Relaxed structures from a DFT study of the Si vacancy at the C core of the basal 90° Shockley partial in SiC (P63mc)

They can include metastable forms and reference structures, such as a clean host or a free molecule. Learned potentials proposed many of the starting structures, and made any amorphous part.

The defect in the dipole's cell (C448Si447), relaxed in r2SCAN:
895
Lattice="19.5304 -20.1947 -1.4829 17.7455 20.1947 1.5496 0 0 12.3107" pbc="T T T"
Si 10.398 -2.309 -0.074
Si 5.362 -2.241 -0.053
C 19.102 -17.971 -0.011
Si 20.9 -17.346 -0.001
C 20.982 -15.452 0.015
C 15.686 -15.426 -0.005
Si 17.46 -14.803 0.006
Si 22.775 -14.829 0.026
C 17.497 -12.909 0.021
C 22.813 -12.924 0.041
Si 15.734 -12.277 0.015
Si 21.04 -12.288 0.034
C 10.428 -10.411 0.012
C 15.735 -10.398 0.026
C 21.051 -10.392 0.044
Si 13.962 -9.779 0.02
Si 19.271 -9.761 0.038
C 8.65 -7.943 0.001
C 13.942 -7.902 0.028
C 19.249 -7.864 0.049
Si 10.427 -7.362 0.009
Si 15.696 -7.26 0.041
C 10.431 -5.522 0.004
C 31.813 -5.322 0.034
Si 6.955 -4.824 -0.022
Si 12.151 -4.822 0.033
Si 28.179 -4.579 0.039
C 7.048 -2.932 -0.049
C 12.121 -2.944 0.044
C 33.736 -2.815 0.007
C 28.168 -2.604 0.004
Si 31.967 -2.152 -0.013
Si 26.39 -12.324 0.058
C 26.4 -10.404 0.06
Si 24.62 -9.752 0.056
C 24.615 -7.834 0.065
C 29.973 -7.832 0.056
Si 21.021 -7.232 0.06
Si 26.399 -7.182 0.068
C 15.647 -5.376 0.057
C 20.967 -5.34 0.076
C 26.382 -5.259 0.08
Si 17.394 -4.729 0.068
Si 22.736 -4.694 0.088
C 17.281 -2.836 0.088
C 22.616 -2.8 0.117
Si 15.489 -2.219 0.082
Si 20.788 -2.188 0.105
Si 26.221 -2.076 0.13
C 15.25 -0.336 0.121
C 20.566 -0.304 0.124
Si 13.435 0.295 0.132
Si 18.757 0.321 0.108
Si 24.039 0.37 0.187
C 25.835 -0.22 0.296
C 29.619 -0.196 1.307
Si 31.409 0.384 1.433
Si 18.243 -17.335 1.528
C 18.326 -15.443 1.544
Si 14.83 -14.777 1.535
Si 13.089 -12.27 1.547
Si 7.772 -7.329 1.534
C 7.792 -5.467 1.522
Si 9.56 -4.893 1.51
C 9.588 -3.064 1.455
C 4.457 -2.865 1.489
C 30.998 -2.762 1.538
Si 7.924 -2.354 1.497
Si 2.727 -2.211 1.486
Si 34.671 -2.188 1.541
Si 29.207 -2.053 1.504
C 2.951 -0.317 1.461
C 34.881 -0.293 1.505
Si 4.791 0.293 1.453
Si 36.685 0.332 1.525
C 4.944 2.183 1.485
C 31.583 2.274 1.505
Si 6.782 2.762 1.499
Si 33.357 2.88 1.524
Si 28.162 3.022 1.526
C 6.821 4.669 1.524
C 28.175 4.87 1.54
Si 29.945 5.452 1.54
Si 10.429 10.429 1.548
C 15.801 12.305 1.537
C 21.107 12.291 1.542
Si 17.587 12.93 1.536
Si 22.879 12.901 1.541
Si 12.242 12.969 1.533
C 17.649 14.823 1.52
C 22.925 14.782 1.526
Si 14.1 15.481 1.513
Si 19.442 15.453 1.52
C 19.564 17.35 1.503
Si 17.817 17.995 1.496
C 23.656 -15.472 1.564
Si 20.109 -14.814 1.555
C 25.487 -12.95 1.592
C 14.854 -12.894 1.551
C 20.15 -12.915 1.569
Si 18.381 -12.284 1.563
Si 23.712 -12.298 1.584
C 13.086 -10.403 1.557
C 18.387 -10.395 1.573
C 23.725 -10.392 1.591
Si 11.312 -9.8 1.554
Si 16.612 -9.765 1.568
Si 21.942 -9.757 1.586
Si 27.291 -9.755 1.601
C 11.302 -7.937 1.556
C 16.587 -7.876 1.578
C 21.927 -7.852 1.597
C 27.296 -7.825 1.605
Si 13.055 -7.295 1.565
Si 18.351 -7.243 1.589
Si 23.706 -7.212 1.606
Si 29.079 -7.177 1.593
C 13.022 -5.424 1.575
C 18.293 -5.355 1.606
C 23.664 -5.312 1.622
C 29.092 -5.24 1.58
Si 14.746 -4.743 1.59
Si 20.051 -4.714 1.618
Si 30.924 -4.664 1.57
Si 25.444 -4.648 1.629
C 14.638 -2.838 1.609
C 19.928 -2.821 1.64
Si 12.844 -2.224 1.592
Si 18.118 -2.201 1.633
C 8.425 -0.495 1.599
C 17.903 -0.317 1.649
C 10.59 1.906 1.61
C 15.928 2.199 1.63
C 21.243 2.23 1.634
C 26.426 2.391 1.635
Si 12.325 2.745 1.615
Si 17.693 2.835 1.625
Si 22.981 2.878 1.638
C 12.232 4.647 1.593
C 17.609 4.724 1.602
C 22.917 4.763 1.606
Si 8.632 5.263 1.563
Si 14.017 5.318 1.593
Si 19.374 5.365 1.601
Si 24.66 5.435 1.592
C 8.638 7.201 1.558
C 13.987 7.227 1.575
C 19.337 7.258 1.581
C 24.641 7.306 1.574
C 29.952 7.321 1.556
Si 12.201 7.851 1.568
Si 17.555 7.877 1.577
Si 22.868 7.899 1.577
Si 28.178 7.925 1.557
C 12.205 9.767 1.553
C 17.55 9.769 1.559
C 22.858 9.772 1.563
Si 15.775 10.401 1.554
Si 21.091 10.402 1.558
Si 26.397 10.387 1.56
C 25.348 -2.747 1.665
Si 23.482 -2.157 1.661
C 12.435 -0.266 1.669
C 23.211 -0.279 1.712
Si 16.084 0.307 1.655
Si 21.409 0.338 1.668
C 10.922 0.341 1.784
Si 26.619 0.545 1.878
C 9.919 -0.537 2.148
Si 28.829 0.548 2.809
Si 10.346 -2.304 2.94
C 7.045 -2.934 3.039
Si 5.344 -2.243 3.028
C 5.591 -0.35 3.008
C 32.237 -0.265 2.986
Si 7.427 0.241 3.012
Si 2.072 0.321 3.001
Si 34.036 0.347 3.037
C 7.655 2.123 3.043
C 2.239 2.212 3.019
C 29.004 2.395 3.044
Si 4.053 2.826 3.026
C 16.898 17.361 3.036
C 19.102 -17.972 3.067
Si 20.899 -17.348 3.078
C 20.983 -15.453 3.093
C 15.687 -15.426 3.072
Si 17.461 -14.803 3.084
Si 22.775 -14.828 3.105
C 17.497 -12.909 3.098
C 22.814 -12.923 3.119
Si 15.734 -12.276 3.093
Si 21.041 -12.288 3.112
Si 26.39 -12.324 3.136
C 10.426 -10.408 3.09
C 15.734 -10.396 3.103
C 21.051 -10.393 3.121
C 26.4 -10.405 3.138
Si 13.961 -9.775 3.098
Si 19.271 -9.761 3.116
Si 24.619 -9.752 3.134
C 8.651 -7.932 3.076
C 13.94 -7.896 3.105
C 19.25 -7.864 3.126
C 24.616 -7.835 3.143
C 29.972 -7.833 3.133
Si 10.418 -7.327 3.087
Si 15.694 -7.255 3.115
Si 21.021 -7.232 3.137
Si 26.399 -7.182 3.146
C 10.409 -5.465 3.077
C 15.639 -5.37 3.129
C 31.813 -5.322 3.111
Si 6.956 -4.814 3.058
Si 12.138 -4.798 3.1
Si 17.386 -4.725 3.144
Si 28.179 -4.579 3.116
C 12.078 -2.914 3.108
C 33.737 -2.815 3.084
C 28.168 -2.604 3.082
Si 31.968 -2.153 3.064
C 34.203 2.238 3.062
Si 9.53 2.626 3.111
Si 30.764 2.943 3.05
C 9.532 4.58 3.099
C 14.925 4.699 3.139
C 20.271 4.738 3.144
C 25.542 4.835 3.133
C 30.809 4.817 3.075
Si 5.929 5.329 3.062
Si 11.313 5.27 3.123
Si 16.701 5.347 3.137
Si 22.026 5.384 3.141
Si 27.297 5.469 3.089
C 11.307 7.2 3.108
C 16.666 7.246 3.117
C 21.994 7.272 3.12
C 27.293 7.331 3.095
Si 9.53 7.851 3.096
Si 14.878 7.861 3.113
Si 20.218 7.886 3.117
Si 25.518 7.919 3.109
C 9.536 9.777 3.087
C 14.879 9.763 3.095
C 20.209 9.771 3.1
C 25.512 9.782 3.102
Si 13.103 10.408 3.09
Si 18.439 10.403 3.095
Si 23.74 10.397 3.098
C 13.126 12.321 3.075
C 18.462 12.3 3.078
C 23.746 12.273 3.083
Si 14.92 12.94 3.072
Si 20.24 12.923 3.078
C 14.978 14.837 3.056
C 20.3 14.813 3.062
Si 22.083 15.433 3.06
Si 16.781 15.463 3.055
C 20.966 -5.34 3.154
C 26.383 -5.259 3.158
Si 22.735 -4.694 3.166
C 17.26 -2.833 3.164
C 22.616 -2.8 3.194
Si 15.456 -2.216 3.162
Si 20.787 -2.187 3.182
Si 26.222 -2.076 3.207
C 15.187 -0.336 3.183
C 20.565 -0.303 3.201
Si 13.32 0.284 3.227
Si 18.755 0.322 3.185
C 13.223 2.168 3.183
C 18.598 2.214 3.166
C 23.862 2.261 3.183
Si 15.003 2.808 3.167
Si 20.35 2.851 3.168
Si 25.565 2.972 3.171
Si 24.041 0.37 3.264
C 25.836 -0.22 3.373
C 29.62 -0.196 4.384
C 8.23 -0.409 4.513
C 2.904 -0.317 4.545
Si 4.712 0.298 4.537
Si 31.41 0.384 4.511
C 18.007 19.89 4.547
Si 18.244 -17.335 4.607
C 23.654 -15.47 4.646
C 18.327 -15.443 4.622
Si 14.83 -14.776 4.612
Si 20.11 -14.814 4.633
C 14.853 -12.893 4.628
C 20.15 -12.915 4.647
Si 13.088 -12.268 4.624
Si 18.381 -12.284 4.641
C 13.084 -10.4 4.633
Si 11.31 -9.794 4.627
Si 16.612 -9.764 4.644
C 11.297 -7.927 4.625
Si 7.782 -7.317 4.611
Si 13.05 -7.286 4.64
C 7.808 -5.448 4.597
C 13.009 -5.409 4.65
Si 9.566 -4.821 4.606
Si 30.925 -4.664 4.647
C 4.44 -2.87 4.565
C 9.614 -2.923 4.591
C 30.999 -2.762 4.615
Si 7.911 -2.285 4.571
Si 2.712 -2.213 4.564
Si 34.671 -2.188 4.618
Si 29.208 -2.053 4.582
C 34.88 -0.294 4.583
Si 36.683 0.331 4.605
C 4.922 2.188 4.568
C 31.584 2.274 4.583
Si 6.758 2.783 4.587
Si 33.358 2.88 4.602
Si 28.162 3.022 4.603
C 6.812 4.681 4.608
C 28.175 4.871 4.617
Si 8.626 5.261 4.639
Si 29.945 5.453 4.618
C 8.638 7.2 4.634
C 29.951 7.323 4.633
Si 12.198 7.85 4.646
Si 28.177 7.927 4.634
C 12.203 9.766 4.63
C 17.549 9.768 4.636
C 22.859 9.776 4.64
Si 10.427 10.428 4.626
Si 15.775 10.401 4.631
Si 21.092 10.404 4.636
Si 26.398 10.395 4.637
C 15.801 12.305 4.614
C 21.108 12.292 4.619
Si 17.586 12.93 4.613
Si 22.882 12.904 4.619
Si 12.241 12.968 4.611
C 17.648 14.824 4.597
C 22.927 14.784 4.604
Si 14.1 15.481 4.591
Si 19.44 15.454 4.596
C 19.56 17.351 4.576
Si 17.814 17.994 4.57
C 25.488 -12.947 4.674
Si 23.711 -12.297 4.663
C 18.387 -10.395 4.651
C 23.724 -10.392 4.67
Si 21.941 -9.756 4.664
Si 27.29 -9.755 4.68
C 16.586 -7.874 4.653
C 21.927 -7.852 4.674
C 27.295 -7.825 4.682
Si 18.35 -7.242 4.665
Si 23.706 -7.212 4.683
Si 29.079 -7.177 4.671
C 18.291 -5.355 4.68
C 23.664 -5.312 4.699
C 29.093 -5.24 4.658
Si 14.743 -4.748 4.669
Si 20.049 -4.714 4.693
Si 25.444 -4.648 4.706
C 14.622 -2.861 4.69
C 19.924 -2.82 4.714
C 25.349 -2.747 4.742
Si 12.822 -2.259 4.684
Si 18.111 -2.201 4.704
Si 23.483 -2.157 4.737
C 12.406 -0.419 4.738
C 17.89 -0.317 4.716
Si 16.059 0.302 4.715
Si 21.411 0.339 4.743
C 10.399 2.034 4.704
C 15.923 2.195 4.702
C 21.244 2.23 4.711
C 26.426 2.391 4.713
Si 12.245 2.718 4.703
Si 17.689 2.832 4.699
Si 22.982 2.878 4.715
C 12.206 4.636 4.674
C 17.606 4.721 4.679
C 22.917 4.763 4.683
Si 14 5.308 4.672
Si 19.372 5.364 4.678
Si 24.66 5.435 4.67
C 13.982 7.221 4.653
C 19.335 7.257 4.658
C 24.641 7.307 4.651
Si 17.554 7.875 4.653
Si 22.868 7.901 4.654
C 23.213 -0.278 4.788
Si 10.132 0.155 4.947
Si 26.619 0.545 4.956
Si 28.829 0.548 5.886
Si 7.347 0.234 6.016
C 19.102 -17.972 6.149
C 15.686 -15.425 6.149
Si 6.946 -4.829 6.124
C 7.023 -2.958 6.09
Si 5.328 -2.251 6.1
Si 31.968 -2.153 6.142
C 5.537 -0.353 6.068
C 32.238 -0.265 6.065
Si 2.06 0.32 6.091
Si 34.037 0.347 6.117
C 7.63 2.122 6.138
C 2.234 2.212 6.103
C 34.204 2.237 6.141
C 29.005 2.395 6.121
Si 4.046 2.828 6.112
Si 30.764 2.943 6.128
Si 5.927 5.335 6.149
Si 14.92 12.94 6.149
C 14.978 14.837 6.133
C 20.295 14.811 6.138
Si 22.077 15.43 6.137
Si 16.781 15.463 6.133
C 16.898 17.362 6.114
Si 20.899 -17.348 6.161
C 20.983 -15.453 6.174
Si 17.46 -14.803 6.161
Si 22.775 -14.829 6.187
C 17.497 -12.909 6.176
C 22.814 -12.924 6.199
Si 15.734 -12.276 6.17
Si 21.041 -12.288 6.19
Si 26.388 -12.322 6.219
C 10.427 -10.408 6.164
C 15.733 -10.396 6.179
C 21.051 -10.393 6.199
C 26.399 -10.403 6.217
Si 13.96 -9.775 6.173
Si 19.271 -9.761 6.193
Si 24.619 -9.752 6.212
C 8.649 -7.936 6.153
C 13.938 -7.896 6.178
C 19.249 -7.865 6.203
C 24.615 -7.834 6.221
C 29.972 -7.833 6.211
Si 10.415 -7.329 6.157
Si 15.694 -7.258 6.192
Si 21.021 -7.232 6.214
Si 26.399 -7.182 6.224
C 10.405 -5.469 6.156
C 15.64 -5.375 6.205
C 20.966 -5.34 6.229
C 26.383 -5.259 6.235
C 31.813 -5.322 6.189
Si 12.137 -4.806 6.199
Si 17.387 -4.727 6.219
Si 22.736 -4.694 6.242
Si 28.179 -4.579 6.194
C 12.075 -2.925 6.237
C 17.262 -2.835 6.237
C 33.738 -2.814 6.163
C 28.168 -2.604 6.159
Si 15.457 -2.222 6.229
C 15.189 -0.341 6.247
C 13.204 2.148 6.239
C 18.598 2.213 6.239
Si 9.495 2.685 6.239
Si 14.991 2.799 6.232
Si 20.35 2.851 6.243
Si 25.565 2.972 6.249
C 9.515 4.613 6.205
C 14.92 4.694 6.213
C 20.27 4.738 6.22
C 25.542 4.835 6.21
C 30.809 4.817 6.153
Si 11.309 5.28 6.207
Si 16.698 5.344 6.212
Si 22.026 5.384 6.217
Si 27.297 5.47 6.166
C 11.306 7.205 6.188
C 16.665 7.244 6.194
C 21.994 7.271 6.196
C 27.292 7.331 6.171
Si 9.528 7.85 6.177
Si 14.878 7.862 6.188
Si 20.217 7.885 6.193
Si 25.518 7.921 6.185
C 9.534 9.776 6.166
C 14.879 9.764 6.171
C 20.208 9.77 6.176
C 25.513 9.783 6.177
Si 13.102 10.408 6.167
Si 18.438 10.403 6.172
Si 23.743 10.401 6.175
C 13.126 12.321 6.152
C 18.46 12.299 6.155
C 23.752 12.28 6.16
Si 20.238 12.922 6.154
C 22.616 -2.8 6.27
Si 10.321 -2.363 6.257
Si 20.787 -2.187 6.255
Si 26.222 -2.076 6.285
C 20.565 -0.304 6.273
Si 13.309 0.252 6.265
Si 18.755 0.321 6.252
Si 24.041 0.37 6.342
C 23.862 2.261 6.26
C 25.836 -0.22 6.451
C 9.791 -0.56 6.689
C 8.262 -0.557 7.382
C 29.619 -0.196 7.462
C 4.44 -2.874 7.645
Si 7.88 -2.389 7.629
Si 2.714 -2.214 7.646
C 2.914 -0.318 7.632
Si 4.727 0.296 7.624
Si 31.41 0.384 7.588
C 18 19.89 7.633
Si 18.242 -17.334 7.686
C 23.656 -15.474 7.728
C 18.326 -15.442 7.7
Si 14.83 -14.777 7.69
Si 20.108 -14.813 7.712
C 14.854 -12.893 7.705
C 20.149 -12.914 7.725
Si 13.089 -12.269 7.701
Si 18.381 -12.284 7.718
Si 23.712 -12.298 7.742
C 13.085 -10.402 7.709
C 18.387 -10.395 7.728
C 23.725 -10.392 7.747
Si 11.31 -9.798 7.702
Si 16.612 -9.766 7.721
Si 21.941 -9.756 7.742
C 11.299 -7.934 7.697
C 16.587 -7.877 7.729
Si 7.766 -7.341 7.69
Si 13.054 -7.296 7.717
Si 18.351 -7.244 7.741
Si 29.079 -7.176 7.749
C 7.779 -5.486 7.674
C 13.021 -5.425 7.73
C 29.093 -5.24 7.736
Si 9.543 -4.917 7.713
Si 14.753 -4.755 7.748
Si 30.925 -4.664 7.725
C 9.551 -3.095 7.744
C 30.999 -2.762 7.693
Si 34.671 -2.188 7.698
Si 29.208 -2.053 7.659
C 34.881 -0.294 7.665
Si 36.684 0.331 7.69
C 4.921 2.186 7.654
C 31.584 2.274 7.66
Si 6.756 2.778 7.674
Si 33.358 2.88 7.679
Si 28.162 3.022 7.681
C 6.812 4.679 7.694
C 28.175 4.87 7.695
Si 8.622 5.272 7.737
Si 14.013 5.322 7.748
Si 24.66 5.435 7.747
Si 29.945 5.453 7.695
C 8.635 7.206 7.721
C 13.988 7.23 7.731
C 19.336 7.257 7.735
C 24.641 7.306 7.727
C 29.951 7.323 7.71
Si 12.2 7.852 7.725
Si 17.554 7.876 7.73
Si 22.868 7.9 7.73
Si 28.177 7.927 7.71
C 12.204 9.768 7.709
C 17.549 9.768 7.713
C 22.858 9.774 7.715
Si 10.428 10.428 7.704
Si 15.774 10.401 7.708
Si 21.09 10.401 7.712
Si 26.398 10.393 7.713
C 15.8 12.305 7.691
C 21.105 12.289 7.696
Si 17.586 12.93 7.69
Si 22.877 12.898 7.696
Si 12.242 12.968 7.689
C 17.647 14.823 7.675
C 22.919 14.775 7.679
Si 14.101 15.481 7.669
Si 19.439 15.452 7.675
C 19.557 17.35 7.658
Si 17.811 17.994 7.652
C 25.487 -12.951 7.755
Si 27.291 -9.753 7.758
C 21.927 -7.852 7.752
C 27.296 -7.824 7.76
Si 23.706 -7.212 7.761
C 18.294 -5.357 7.755
C 23.664 -5.312 7.777
Si 20.052 -4.715 7.769
Si 25.444 -4.648 7.784
C 14.652 -2.864 7.774
C 19.93 -2.822 7.789
C 25.348 -2.747 7.82
Si 12.869 -2.266 7.783
Si 18.121 -2.203 7.775
Si 23.482 -2.157 7.814
C 17.904 -0.319 7.784
Si 16.084 0.302 7.776
Si 21.408 0.338 7.819
C 10.499 2.083 7.805
C 15.924 2.195 7.77
C 21.243 2.23 7.787
C 26.426 2.39 7.79
Si 12.291 2.759 7.782
Si 17.689 2.832 7.771
Si 22.981 2.878 7.792
C 12.231 4.661 7.751
C 17.607 4.722 7.754
C 22.917 4.763 7.76
Si 19.373 5.364 7.754
C 12.555 -0.388 7.87
C 23.21 -0.279 7.865
Si 26.618 0.545 8.034
Si 10.701 0.192 8.051
Si 7.511 0.202 9.023
Si 28.829 0.548 8.964
C 5.636 -0.359 9.12
C 32.236 -0.265 9.143
C 19.101 -17.97 9.225
Si 20.898 -17.346 9.238
C 15.686 -15.425 9.227
Si 17.46 -14.802 9.239
Si 15.734 -12.277 9.248
C 10.428 -10.411 9.242
C 8.648 -7.946 9.232
Si 10.423 -7.359 9.243
C 10.419 -5.515 9.247
Si 6.942 -4.846 9.209
C 7.018 -2.972 9.181
C 33.737 -2.815 9.241
C 28.168 -2.604 9.237
Si 5.34 -2.25 9.175
Si 31.968 -2.153 9.22
Si 2.08 0.32 9.179
Si 34.035 0.347 9.195
C 7.684 2.097 9.19
C 2.24 2.211 9.186
C 34.203 2.238 9.219
C 29.004 2.395 9.199
Si 4.054 2.823 9.196
Si 30.764 2.943 9.205
C 30.809 4.817 9.23
Si 5.93 5.327 9.232
Si 27.297 5.469 9.243
C 27.293 7.33 9.248
C 9.536 9.778 9.245
Si 13.103 10.409 9.245
Si 18.438 10.402 9.249
C 13.127 12.322 9.23
C 18.46 12.299 9.232
C 23.741 12.265 9.238
Si 14.92 12.94 9.227
Si 20.237 12.92 9.232
C 14.978 14.837 9.211
C 20.294 14.809 9.217
Si 22.076 15.426 9.216
Si 16.781 15.463 9.212
C 16.899 17.361 9.195
C 20.981 -15.452 9.25
Si 22.773 -14.829 9.263
C 17.497 -12.909 9.253
C 22.812 -12.923 9.276
Si 21.04 -12.288 9.268
Si 26.391 -12.323 9.296
C 15.735 -10.397 9.258
C 21.051 -10.392 9.277
C 26.4 -10.403 9.294
Si 13.962 -9.779 9.251
Si 19.271 -9.761 9.271
Si 24.62 -9.752 9.29
C 13.942 -7.902 9.257
C 19.249 -7.864 9.281
C 24.615 -7.834 9.298
C 29.973 -7.832 9.289
Si 15.698 -7.263 9.269
Si 21.021 -7.232 9.292
Si 26.399 -7.181 9.302
C 15.65 -5.382 9.282
C 20.966 -5.34 9.307
C 26.382 -5.259 9.313
C 31.813 -5.322 9.267
Si 12.146 -4.827 9.273
Si 17.396 -4.731 9.296
Si 22.736 -4.694 9.32
Si 28.179 -4.579 9.272
C 12.095 -2.947 9.308
C 17.288 -2.839 9.314
C 22.616 -2.8 9.348
Si 10.324 -2.432 9.298
Si 15.499 -2.224 9.306
Si 20.787 -2.188 9.334
C 15.275 -0.34 9.328
Si 18.754 0.32 9.331
C 13.247 2.159 9.318
C 18.597 2.213 9.314
C 23.861 2.261 9.338
Si 9.549 2.651 9.321
Si 15.016 2.813 9.31
Si 20.35 2.85 9.32
Si 25.565 2.972 9.326
C 9.531 4.599 9.292
C 14.932 4.703 9.29
C 20.271 4.737 9.297
C 25.541 4.834 9.287
Si 11.318 5.279 9.286
Si 16.706 5.349 9.29
Si 22.026 5.384 9.294
C 11.309 7.206 9.266
C 16.669 7.248 9.272
C 21.994 7.271 9.273
Si 9.53 7.852 9.258
Si 14.881 7.865 9.267
Si 20.218 7.885 9.27
Si 25.518 7.918 9.262
C 14.881 9.765 9.25
C 20.208 9.769 9.254
C 25.511 9.78 9.254
Si 23.738 10.392 9.253
Si 26.221 -2.076 9.362
C 20.564 -0.305 9.352
Si 13.463 0.27 9.351
Si 24.039 0.37 9.419
C 25.835 -0.22 9.529
C 9.925 -0.607 9.643
C 8.39 -0.55 10.452
C 29.618 -0.196 10.54
C 4.453 -2.866 10.727
Si 7.92 -2.382 10.694
Si 2.727 -2.212 10.725
Si 29.207 -2.053 10.737
C 2.968 -0.318 10.711
C 34.88 -0.293 10.741
Si 4.822 0.288 10.701
Si 31.409 0.384 10.666
C 4.953 2.177 10.729
C 31.583 2.274 10.738
Si 6.795 2.744 10.743
Si 14.101 15.481 10.747
C 19.561 17.35 10.74
Si 17.815 17.994 10.732
C 18.012 19.89 10.717
Si 18.241 -17.333 10.762
C 23.657 -15.475 10.799
C 18.325 -15.442 10.777
Si 14.83 -14.778 10.768
Si 20.107 -14.813 10.788
C 25.487 -12.952 10.827
C 14.855 -12.895 10.784
C 20.149 -12.914 10.803
Si 13.09 -12.272 10.78
Si 18.381 -12.284 10.796
Si 23.712 -12.298 10.817
C 13.088 -10.407 10.788
C 18.387 -10.395 10.806
C 23.725 -10.393 10.825
Si 11.314 -9.808 10.783
Si 16.612 -9.766 10.801
Si 21.941 -9.757 10.819
Si 27.292 -9.754 10.835
C 11.306 -7.949 10.782
C 16.587 -7.876 10.81
C 21.927 -7.852 10.83
C 27.296 -7.824 10.838
Si 7.768 -7.344 10.769
Si 13.058 -7.302 10.797
Si 18.351 -7.244 10.821
Si 23.706 -7.212 10.839
Si 29.079 -7.176 10.827
C 7.784 -5.488 10.756
C 13.031 -5.431 10.808
C 18.295 -5.357 10.837
C 29.092 -5.24 10.813
Si 9.554 -4.933 10.788
Si 14.767 -4.763 10.823
Si 20.053 -4.715 10.85
Si 30.924 -4.664 10.803
C 9.57 -3.119 10.795
C 14.691 -2.877 10.842
C 30.998 -2.762 10.771
Si 12.929 -2.284 10.837
Si 34.672 -2.188 10.775
Si 36.684 0.332 10.765
Si 33.357 2.881 10.757
Si 28.162 3.022 10.758
C 12.232 4.644 10.826
C 6.826 4.658 10.769
C 17.612 4.724 10.833
C 22.916 4.763 10.838
C 28.175 4.87 10.772
Si 8.634 5.261 10.813
Si 14.016 5.316 10.825
Si 19.376 5.365 10.832
Si 24.66 5.434 10.825
Si 29.945 5.452 10.773
C 8.638 7.201 10.799
C 13.988 7.227 10.808
C 19.338 7.259 10.813
C 24.641 7.305 10.806
C 29.952 7.322 10.788
Si 12.202 7.853 10.802
Si 17.557 7.878 10.808
Si 22.867 7.898 10.809
Si 28.178 7.925 10.788
C 12.205 9.768 10.786
C 17.55 9.769 10.792
C 22.857 9.771 10.794
Si 10.429 10.43 10.782
Si 15.775 10.402 10.786
Si 21.089 10.4 10.791
Si 26.396 10.386 10.792
C 15.801 12.305 10.769
C 21.102 12.287 10.774
Si 17.586 12.93 10.769
Si 22.874 12.893 10.775
Si 12.242 12.969 10.767
C 17.649 14.823 10.754
C 22.914 14.77 10.76
Si 19.441 15.453 10.754
C 23.664 -5.312 10.855
Si 25.444 -4.647 10.862
C 19.933 -2.822 10.871
C 25.348 -2.747 10.898
Si 18.126 -2.204 10.861
Si 23.481 -2.157 10.893
C 12.697 -0.408 10.9
C 17.913 -0.32 10.877
C 23.209 -0.279 10.943
Si 16.102 0.306 10.875
Si 21.407 0.338 10.899
C 10.531 1.971 10.899
C 15.939 2.198 10.852
C 21.241 2.229 10.865
C 26.426 2.391 10.868
Si 12.305 2.729 10.858
Si 17.699 2.835 10.852
Si 22.98 2.878 10.87
Si 10.852 -0.052 11.094
Si 26.618 0.545 11.112
Si 28.828 0.548 12.042
C 5.732 -0.361 12.236
C 32.236 -0.265 12.22
Si 7.691 0.193 12.22
Si 2.087 0.321 12.241
Si 34.034 0.347 12.271
C 7.725 2.091 12.285
C 2.243 2.213 12.255
C 34.202 2.238 12.296
C 29.004 2.395 12.277
Si 4.059 2.823 12.263
Si 30.763 2.943 12.283
C 30.809 4.817 12.308
Si 5.931 5.325 12.299
Si 27.297 5.469 12.321
C 11.311 7.203 12.342
C 16.67 7.25 12.35
C 27.293 7.331 12.327
Si 9.532 7.852 12.333
Si 14.881 7.863 12.344
Si 20.218 7.885 12.35
Si 25.518 7.917 12.341
C 9.537 9.778 12.322
C 14.881 9.765 12.328
C 20.208 9.77 12.333
C 25.511 9.778 12.334
Si 13.104 10.408 12.323
Si 18.438 10.403 12.328
Si 23.738 10.391 12.331
C 13.127 12.322 12.308
C 18.461 12.3 12.311
C 23.741 12.265 12.316
Si 14.921 12.94 12.306
Si 20.238 12.922 12.311
C 14.978 14.837 12.289
C 20.298 14.811 12.296
Si 22.08 15.431 12.295
Si 16.782 15.463 12.289
C 16.899 17.361 12.272
C 13.267 2.171 12.392
C 18.598 2.214 12.398
C 23.861 2.261 12.416
Si 9.588 2.626 12.372
Si 15.029 2.817 12.388
Si 20.35 2.851 12.4
Si 25.565 2.972 12.404
C 9.547 4.582 12.362
C 14.936 4.706 12.369
C 20.271 4.738 12.377
C 25.541 4.834 12.365
Si 11.323 5.275 12.358
Si 16.708 5.352 12.368
Si 22.026 5.384 12.373
C 21.994 7.271 12.352
C 18.016 19.891 13.785
